Crystal record: CuAgCd2Ga2Se6 (P1)

CuAgCd2Ga2Se6 was modelled from AgCdInSe3 (Cm; itself a constructed crystal) by replacing In by Ga, then replacing 50% of the Ag by Cu in an ordered pattern.

Method
The geometry is from r2SCAN (our DFT code, 500 eV cutoff). Values from the hybrid HSE06 (our DFT code) and PBEsol (our DFT code) follow a separate relaxation.

Computing times, on virtual CPUs of a shared AMD EPYC server
Method | k-points | One run
r2SCAN (our DFT code) | 5×5×4 | 3.6 min on 2 CPUs
PBEsol (our DFT code) | 5×5×4 | 4 min on 1 CPU
TM (VASP) | 5×5×4 | not given
r2SCAN+rVV10 (our DFT code) | 5×5×4 | 1.7 min on 2 CPUs
B3LYP (VASP) | 3×3×2 | not given
HSE06 (our DFT code) | 2×2×2 | 1.7 min on 1 CPU
One run is the wall time to compute the 12-atom cell from scratch, at fixed geometry with those k-points, plus any analysis of its bands, orbitals and charges, which differs between methods. Semilocal runs correct the energies, forces and stresses of HSE06 (our DFT code) for a coarse k-mesh, and a single run's time leaves them out.

The HSE06 k-mesh is coarse, which can put its gap about 0.1 eV off.

Structure
data_CuAgCd2Ga2Se6
_symmetry_space_group_name_H-M 'P1'
_symmetry_Int_Tables_number 1
_cell_length_a 7.153
_cell_length_b 7.162
_cell_length_c 7.215
_cell_angle_alpha 100.29
_cell_angle_beta 100.02
_cell_angle_gamma 119.48
loop_
_atom_site_label
_atom_site_fract_x
_atom_site_fract_y
_atom_site_fract_z
Se1 0.708 0.015 0.1413
Se2 0.1926 0.5194 0.6415
Se3 0.8793 0.8898 0.6479
Se4 0.3451 0.3632 0.1134
Se5 0.0529 0.7258 0.111
Se6 0.5575 0.2028 0.6197
Cu1 0.9923 0.0036 0.0038
Ag1 0.5019 0.5022 0.4957
Cd1 0.1594 0.825 0.5002
Cd2 0.6664 0.3282 0.0099
Ga1 0.3223 0.6515 0.0104
Ga2 0.8296 0.1469 0.5149

Stability
At 0 K, r2SCAN finds no imaginary vibration at the zone centre. Its r2SCAN energy of mixing from AgCdGaSe3 and CuCdGaSe3 in the Cm structure is +5 meV/atom.

Properties
Method | Band gap (eV) | Formation energy (eV/atom) | Volume per atom (Å³) | Bulk modulus (GPa)
r2SCAN | 0.10 | −0.597 | 25.12 | n/a
HSE06 | 0.79 | −0.634 | 25.39 | n/a
PBEsol | 0.00 | −0.455 | 24.58 | 59

The r2SCAN gap is so narrow that the bands may be crossed or inverted.